Relaxed point defects in Al2AsP (P-4m2)

Each is one defect in a periodic cell, named by the atoms that it adds and removes. Nearby atoms may have rearranged, and its site needn't be the most stable one. Unless it was free, the lattice is the bulk crystal's, which may come from another functional.

One interstitial Ne atom (Al48As24NeP24), relaxed in r2SCAN:
97
Lattice="0 7.8862 11.1547 7.8862 -11.8293 0 7.8862 11.8293 0" pbc="T T T"
As 7.853 -7.852 -0.001
As 7.883 -3.93 -0.001
As 3.971 -0.038 0.001
As 7.891 0.004 0.003
As 11.821 0.005 0.002
As 15.736 -0.033 0.005
Ne 1.974 1.969 0.002
As 3.971 3.98 0.002
Al 7.874 -5.899 1.438
Al 3.954 -1.988 1.443
Al 7.886 -1.965 1.442
Al 11.826 -1.964 1.442
Al 7.895 1.972 1.437
Al 11.815 1.972 1.438
Al 3.951 5.934 1.439
Al 7.885 5.908 1.436
Al 11.825 5.908 1.436
Al 7.872 9.842 1.441
Al 7.819 -9.856 1.477
Al 4.006 1.97 1.474
P 5.905 -5.91 2.79
P 9.854 -5.919 2.781
P 5.919 -1.975 2.799
P 9.855 -1.97 2.794
P 1.97 1.971 2.818
P 5.946 1.972 2.812
P 9.854 1.971 2.791
P 13.761 1.97 2.812
P 5.917 5.92 2.79
P 9.854 5.916 2.787
P 5.905 9.854 2.798
P 9.855 9.864 2.783
Al 5.91 -3.946 4.142
Al 9.855 -3.949 4.133
Al 1.969 0 4.147
Al 5.917 -0.006 4.146
Al 9.855 0.001 4.14
Al 13.792 -0.007 4.146
Al 1.967 3.943 4.142
Al 9.855 3.945 4.133
Al 5.92 3.953 4.138
Al 13.791 3.952 4.137
Al 5.914 7.884 4.142
Al 9.855 7.891 4.13
As 7.883 -3.948 5.576
As 3.943 -0.006 5.582
As 7.884 -0.001 5.583
As 11.824 -0.001 5.583
As 3.946 3.943 5.569
As 15.762 3.944 5.571
As 7.885 3.953 5.575
As 11.824 3.953 5.574
As 3.94 7.881 5.575
As 7.887 7.89 5.579
As 11.821 7.89 5.579
As 7.879 11.824 5.582
Al 7.873 -5.921 7.009
Al 7.886 -1.976 7.011
Al 3.939 1.973 7.008
Al 7.875 1.981 7.006
Al 11.836 1.981 7.006
Al 3.953 5.907 7.007
Al 7.891 5.918 7.016
Al 11.821 5.917 7.015
Al 3.94 9.853 7.011
Al 7.877 9.856 7.023
Al 11.835 9.856 7.023
Al 7.886 13.802 7.009
P 9.855 -1.976 8.34
P 9.855 2.015 8.34
P 1.969 5.874 8.338
P 5.918 -1.974 8.374
P 5.906 1.977 8.359
P 5.919 5.913 8.361
P 9.855 5.932 8.37
P 13.79 5.912 8.36
P 5.905 9.855 8.374
P 9.855 9.858 8.361
P 5.917 13.807 8.359
P 9.855 13.79 8.361
Al 5.902 0.01 9.711
Al 9.856 0.066 9.673
Al 1.969 3.924 9.712
Al 5.913 3.945 9.712
Al 13.798 3.944 9.712
Al 9.855 3.965 9.715
Al 1.966 7.817 9.677
Al 5.925 7.876 9.715
Al 9.856 7.897 9.717
Al 13.788 7.875 9.714
Al 5.922 11.839 9.711
Al 9.854 11.823 9.711
As 3.94 3.933 11.152
As 11.826 3.959 11.153
As 7.888 11.824 11.153
As 11.819 11.824 11.153
As 7.884 15.762 11.153
